Relaxed surfaces of MgNiHg4 (Cmmm)

Miller indices refer to the conventional cell with roughly a = 4.5 Å, b = 23.8 Å, c = 4.5 Å. A slab's termination, or an adsorbate's site, needn't be the most stable one. Unless it was free, the lattice is the bulk crystal's, which may come from another functional.

A (010) slab (8 Hg, 2 Mg and 2 Ni atoms), relaxed in RPBE:
12
Lattice="4.664 0 0 0 4.7069 0 0 0 24.2208" pbc="T T F"
Hg 0 0 7.142
Hg 2.332 2.353 7.148
Ni 2.332 0 8.575
Hg 0 0 10.201
Hg 2.332 2.353 10.194
Mg 2.332 0 12.11
Mg 0 2.353 12.11
Hg 0 0 14.02
Hg 2.332 2.353 14.027
Ni 2.332 0 15.646
Hg 0 0 17.079
Hg 2.332 2.353 17.073

A (010) slab with O added as an adsorbate (16 Hg, 4 Mg, 4 Ni and 1 O atoms), relaxed in RPBE with the first 14 atoms held:
25
Lattice="4.664 4.7069 0 -4.664 4.7069 0 0 0 24.2208" pbc="T T F"
Hg 0 0 5.892
Hg -2.332 2.353 5.898
Hg 2.332 2.353 5.898
Hg 0 4.707 5.892
Ni -2.332 4.707 7.325
Ni 2.332 4.707 7.325
Hg -2.332 2.353 8.944
Hg 2.332 2.353 8.944
Hg 0 0 8.951
Hg 0 4.707 8.951
Mg 0 2.353 10.86
Mg -2.332 4.707 10.86
Mg 2.332 4.707 10.86
Mg 0 7.06 10.86
O 0 2.353 12.769
Hg 0 4.854 12.92
Hg -2.183 7.06 12.907
Hg 2.183 7.06 12.907
Hg 0 9.267 12.92
Ni -2.332 4.707 14.559
Ni 2.332 4.707 14.559
Hg -2.3 2.353 15.939
Hg 2.3 2.353 15.939
Hg 0 0.046 15.959
Hg 0 4.661 15.959

A (010) slab with O added as an adsorbate (16 Hg, 4 Mg, 4 Ni and 1 O atoms), relaxed in RPBE with the first 14 atoms held:
25
Lattice="4.664 4.7069 0 -4.664 4.7069 0 0 0 24.2208" pbc="T T F"
Hg 0 0 5.892
Hg -2.332 2.353 5.898
Hg 2.332 2.353 5.898
Hg 0 4.707 5.892
Ni -2.332 4.707 7.325
Ni 2.332 4.707 7.325
Hg -2.332 2.353 8.944
Hg 2.332 2.353 8.944
Hg 0 0 8.951
Hg 0 4.707 8.951
Mg 0 2.353 10.86
Mg -2.332 4.707 10.86
Mg 2.332 4.707 10.86
Mg 0 7.06 10.86
Hg 2.332 2.455 12.746
Hg 0.132 4.697 12.83
Hg 4.532 4.697 12.83
Hg 2.332 6.905 12.942
Ni -2.332 4.69 13.695
Ni 2.332 4.675 14.599
O -2.332 4.817 15.52
Hg 2.332 2.395 15.86
Hg 0.075 4.438 16.065
Hg -0.075 9.145 16.065
Hg 2.332 6.794 16.316

A (010) slab with O added as an adsorbate (16 Hg, 4 Mg, 4 Ni and 1 O atoms), relaxed in RPBE with the first 14 atoms held:
25
Lattice="4.664 4.7069 0 -4.664 4.7069 0 0 0 24.2208" pbc="T T F"
Hg 0 0 5.892
Hg -2.332 2.353 5.898
Hg 2.332 2.353 5.898
Hg 0 4.707 5.892
Ni -2.332 4.707 7.325
Ni 2.332 4.707 7.325
Hg -2.332 2.353 8.944
Hg 2.332 2.353 8.944
Hg 0 0 8.951
Hg 0 4.707 8.951
Mg 0 2.353 10.86
Mg -2.332 4.707 10.86
Mg 2.332 4.707 10.86
Mg 0 7.06 10.86
Hg 2.332 2.478 12.836
Hg 0.131 4.707 12.824
Hg 4.533 4.707 12.824
Hg 2.332 6.936 12.836
Ni -2.332 4.707 13.705
Ni 2.332 4.707 14.605
O -2.332 4.707 15.525
Hg 2.332 2.461 16.06
Hg 0.099 4.707 16.057
Hg 4.565 4.707 16.057
Hg 2.332 6.953 16.06

A (010) slab (16 Hg, 4 Mg and 4 Ni atoms), relaxed in RPBE with the first 14 atoms held:
24
Lattice="4.664 4.7069 0 -4.664 4.7069 0 0 0 24.2208" pbc="T T F"
Hg 0 0 5.892
Hg -2.332 2.353 5.898
Hg 2.332 2.353 5.898
Hg 0 4.707 5.892
Ni -2.332 4.707 7.325
Ni 2.332 4.707 7.325
Hg -2.332 2.353 8.944
Hg 2.332 2.353 8.944
Hg 0 0 8.951
Hg 0 4.707 8.951
Mg 0 2.353 10.86
Mg -2.332 4.707 10.86
Mg 2.332 4.707 10.86
Mg 0 7.06 10.86
Hg -2.332 2.353 12.781
Hg 0.003 4.706 12.781
Hg 4.661 4.706 12.781
Hg -2.332 7.058 12.779
Ni -2.332 4.712 14.433
Ni 2.332 4.714 14.432
Hg 2.332 2.353 15.82
Hg 0 4.694 15.838
Hg 2.332 7.059 15.821
Hg 0 9.401 15.838

A (010) slab with O2H added as an adsorbate (1 H, 16 Hg, 4 Mg, 4 Ni and 2 O atoms), relaxed in RPBE with the first 14 atoms held:
27
Lattice="4.664 4.7069 0 -4.664 4.7069 0 0 0 24.2208" pbc="T T F"
Hg 0 0 5.892
Hg -2.332 2.353 5.898
Hg 2.332 2.353 5.898
Hg 0 4.707 5.892
Ni -2.332 4.707 7.325
Ni 2.332 4.707 7.325
Hg -2.332 2.353 8.944
Hg 2.332 2.353 8.944
Hg 0 0 8.951
Hg 0 4.707 8.951
Mg 0 2.353 10.86
Mg -2.332 4.707 10.86
Mg 2.332 4.707 10.86
Mg 0 7.06 10.86
Hg -0.008 0.015 12.779
Hg -2.317 2.348 12.809
Hg 2.308 2.361 12.813
Hg 0.005 4.7 12.777
Ni -2.329 4.703 13.957
Ni 2.329 4.71 13.992
Hg 1.132 3.608 15.942
Hg 3.424 5.911 15.943
Hg -1.116 6.035 15.923
Hg 1.004 8.191 15.92
O -0.174 2.526 17.588
O 0.626 1.733 18.546
H 0.271 2.093 19.381

A (010) slab (16 Hg, 4 Mg and 4 Ni atoms), relaxed in RPBE with the first 14 atoms held:
24
Lattice="4.664 4.7069 0 -4.664 4.7069 0 0 0 24.2208" pbc="T T F"
Hg 0 0 5.892
Hg -2.332 2.353 5.898
Hg 2.332 2.353 5.898
Hg 0 4.707 5.892
Ni -2.332 4.707 7.325
Ni 2.332 4.707 7.325
Hg -2.332 2.353 8.944
Hg 2.332 2.353 8.944
Hg 0 0 8.951
Hg 0 4.707 8.951
Mg 0 2.353 10.86
Mg -2.332 4.707 10.86
Mg 2.332 4.707 10.86
Mg 0 7.06 10.86
Hg 2.327 2.361 12.809
Hg 0.006 4.708 12.774
Hg 4.654 4.71 12.765
Hg 2.334 7.053 12.801
Ni -2.336 4.704 13.915
Ni 2.333 4.709 13.959
Hg -1.056 1.3 15.921
Hg 1.049 3.433 15.929
Hg -1.067 5.986 15.897
Hg 1.029 8.13 15.879
